Relaxed structures from a DFT study of Si2H6 adsorbed on Ir(111) precovered with 13.6 F per nm²

They can include metastable forms and reference structures, such as a clean host or a free molecule. Learned potentials proposed many of the starting structures, and made any amorphous part.

A slab (F14H6Ir96Si2), relaxed in rev-vdW-DF2 with the first 64 atoms held:
118
Lattice="10.9144 0 0 -5.4572 9.4522 0 0 0 30" pbc="T T F"
Ir 1.364 0.788 6
Ir 4.093 0.788 6
Ir 6.822 0.788 6
Ir 9.55 0.788 6
Ir 0 3.151 6
Ir 2.729 3.151 6
Ir 5.457 3.151 6
Ir 8.186 3.151 6
Ir -1.364 5.514 6
Ir 1.364 5.514 6
Ir 4.093 5.514 6
Ir 6.822 5.514 6
Ir -2.729 7.877 6
Ir 0 7.877 6
Ir 2.729 7.877 6
Ir 5.457 7.877 6
Ir 0 0 8.228
Ir 2.729 0 8.228
Ir 5.457 0 8.228
Ir 8.186 0 8.228
Ir -1.364 2.363 8.228
Ir 1.364 2.363 8.228
Ir 4.093 2.363 8.228
Ir 6.822 2.363 8.228
Ir -2.729 4.726 8.228
Ir 0 4.726 8.228
Ir 2.729 4.726 8.228
Ir 5.457 4.726 8.228
Ir -4.093 7.089 8.228
Ir -1.364 7.089 8.228
Ir 1.364 7.089 8.228
Ir 4.093 7.089 8.228
Ir 0 1.575 10.456
Ir 2.729 1.575 10.456
Ir 5.457 1.575 10.456
Ir 8.186 1.575 10.456
Ir -1.364 3.938 10.456
Ir 1.364 3.938 10.456
Ir 4.093 3.938 10.456
Ir 6.822 3.938 10.456
Ir -2.729 6.301 10.456
Ir 0 6.301 10.456
Ir 2.729 6.301 10.456
Ir 5.457 6.301 10.456
Ir -4.093 8.665 10.456
Ir -1.364 8.665 10.456
Ir 1.364 8.665 10.456
Ir 4.093 8.665 10.456
Ir 1.364 0.788 12.684
Ir 4.093 0.788 12.684
Ir 6.822 0.788 12.684
Ir 9.55 0.788 12.684
Ir 0 3.151 12.684
Ir 2.729 3.151 12.684
Ir 5.457 3.151 12.684
Ir 8.186 3.151 12.684
Ir -1.364 5.514 12.684
Ir 1.364 5.514 12.684
Ir 4.093 5.514 12.684
Ir 6.822 5.514 12.684
Ir -2.729 7.877 12.684
Ir 0 7.877 12.684
Ir 2.729 7.877 12.684
Ir 5.457 7.877 12.684
Ir -1.346 2.366 14.923
Ir 1.37 2.359 14.944
Ir 4.085 2.367 14.921
Ir 6.827 2.363 14.907
Ir -2.721 4.72 14.94
Ir 0.009 4.726 14.945
Ir 2.733 4.727 14.945
Ir 5.464 4.721 14.94
Ir -4.087 7.084 14.944
Ir -1.36 7.082 14.943
Ir 1.371 7.082 14.944
Ir 4.102 7.082 14.943
Ir 0.007 9.437 14.92
Ir 2.734 9.437 14.92
Ir -5.452 9.451 14.941
Ir -2.721 9.45 14.941
Ir -0.002 1.571 17.093
Ir 2.747 1.571 17.092
Ir 5.473 1.572 17.087
Ir 8.185 1.573 17.088
Ir -1.359 3.928 17.087
Ir 1.374 3.932 17.094
Ir 4.107 3.926 17.084
Ir 6.831 3.907 17.093
Ir -2.723 6.289 17.089
Ir 0.011 6.302 17.093
Ir 2.735 6.302 17.093
Ir 5.468 6.289 17.09
Ir -4.085 8.663 17.088
Ir -1.351 8.665 17.084
Ir 1.371 8.686 17.092
Ir 4.094 8.666 17.081
H 5.234 1.569 18.792
H 8.438 1.573 18.791
F -0.01 1.571 19.007
F 2.765 1.572 19.006
F 6.835 3.846 19.032
F -1.334 3.95 18.993
F 1.379 3.929 18.989
F 4.09 3.949 18.991
F -2.723 6.28 18.985
F 0.019 6.309 18.988
F 2.736 6.307 18.988
F 5.475 6.281 18.985
F -1.365 8.636 18.99
F 4.117 8.636 18.988
F -4.082 8.659 18.984
F 1.377 8.734 19.03
Si 5.661 1.574 20.352
Si 8.006 1.568 20.351
H 5.035 0.327 20.848
H 8.628 0.317 20.845
H 5.039 2.819 20.857
H 8.635 2.81 20.856

A slab (F14H6Ir96Si2), relaxed in rev-vdW-DF2 with the first 64 atoms held:
118
Lattice="10.9144 0 0 -5.4572 9.4522 0 0 0 30" pbc="T T F"
Ir 1.364 0.788 6
Ir 4.093 0.788 6
Ir 6.822 0.788 6
Ir 9.55 0.788 6
Ir 0 3.151 6
Ir 2.729 3.151 6
Ir 5.457 3.151 6
Ir 8.186 3.151 6
Ir -1.364 5.514 6
Ir 1.364 5.514 6
Ir 4.093 5.514 6
Ir 6.822 5.514 6
Ir -2.729 7.877 6
Ir 0 7.877 6
Ir 2.729 7.877 6
Ir 5.457 7.877 6
Ir 0 0 8.228
Ir 2.729 0 8.228
Ir 5.457 0 8.228
Ir 8.186 0 8.228
Ir -1.364 2.363 8.228
Ir 1.364 2.363 8.228
Ir 4.093 2.363 8.228
Ir 6.822 2.363 8.228
Ir -2.729 4.726 8.228
Ir 0 4.726 8.228
Ir 2.729 4.726 8.228
Ir 5.457 4.726 8.228
Ir -4.093 7.089 8.228
Ir -1.364 7.089 8.228
Ir 1.364 7.089 8.228
Ir 4.093 7.089 8.228
Ir 0 1.575 10.456
Ir 2.729 1.575 10.456
Ir 5.457 1.575 10.456
Ir 8.186 1.575 10.456
Ir -1.364 3.938 10.456
Ir 1.364 3.938 10.456
Ir 4.093 3.938 10.456
Ir 6.822 3.938 10.456
Ir -2.729 6.301 10.456
Ir 0 6.301 10.456
Ir 2.729 6.301 10.456
Ir 5.457 6.301 10.456
Ir -4.093 8.665 10.456
Ir -1.364 8.665 10.456
Ir 1.364 8.665 10.456
Ir 4.093 8.665 10.456
Ir 1.364 0.788 12.684
Ir 4.093 0.788 12.684
Ir 6.822 0.788 12.684
Ir 9.55 0.788 12.684
Ir 0 3.151 12.684
Ir 2.729 3.151 12.684
Ir 5.457 3.151 12.684
Ir 8.186 3.151 12.684
Ir -1.364 5.514 12.684
Ir 1.364 5.514 12.684
Ir 4.093 5.514 12.684
Ir 6.822 5.514 12.684
Ir -2.729 7.877 12.684
Ir 0 7.877 12.684
Ir 2.729 7.877 12.684
Ir 5.457 7.877 12.684
Ir 4.098 2.346 14.918
Ir -1.359 2.361 14.942
Ir 1.374 2.36 14.944
Ir 6.825 2.354 14.934
Ir -2.721 4.731 14.928
Ir 0.007 4.723 14.947
Ir 2.718 4.739 14.911
Ir 5.473 4.732 14.878
Ir -4.09 7.083 14.93
Ir -1.355 7.09 14.948
Ir 4.084 7.086 14.916
Ir 2.733 9.447 14.948
Ir 5.463 9.438 14.944
Ir 1.368 7.088 14.955
Ir -2.723 9.449 14.951
Ir 0.004 9.448 14.951
Ir 4.103 3.933 17.036
Ir 0.006 1.572 17.088
Ir 2.745 1.583 17.102
Ir 5.458 1.594 17.099
Ir 8.184 1.582 17.085
Ir -1.371 3.937 17.085
Ir 1.389 3.939 17.093
Ir 6.805 3.945 17.068
Ir -2.732 6.293 17.082
Ir 0.011 6.294 17.096
Ir 2.761 6.28 17.101
Ir 4.102 8.65 17.09
Ir -4.091 8.651 17.088
Ir -1.357 8.661 17.098
Ir 1.374 8.662 17.099
Ir 5.471 6.269 17.257
H 3.983 3.772 18.618
H 5.291 6.966 18.708
F 0.006 1.571 18.983
F 2.744 1.573 19.003
F 5.475 1.615 19.007
F 8.169 1.613 18.985
F -1.39 3.935 18.985
F 1.384 3.94 18.995
F -2.714 6.276 19.012
F 0.011 6.29 18.991
F 2.756 6.298 19.019
F -4.074 8.664 19.007
F -1.353 8.656 18.994
F 1.377 8.665 18.992
F 4.095 8.665 19.01
F 6.719 4.125 19.33
Si 5.736 5.455 19.642
H 4.463 4.809 20.077
H -3.073 7.439 21.256
Si 6.484 6.869 21.402
H 5.396 7.877 21.512
H 6.401 5.892 22.532
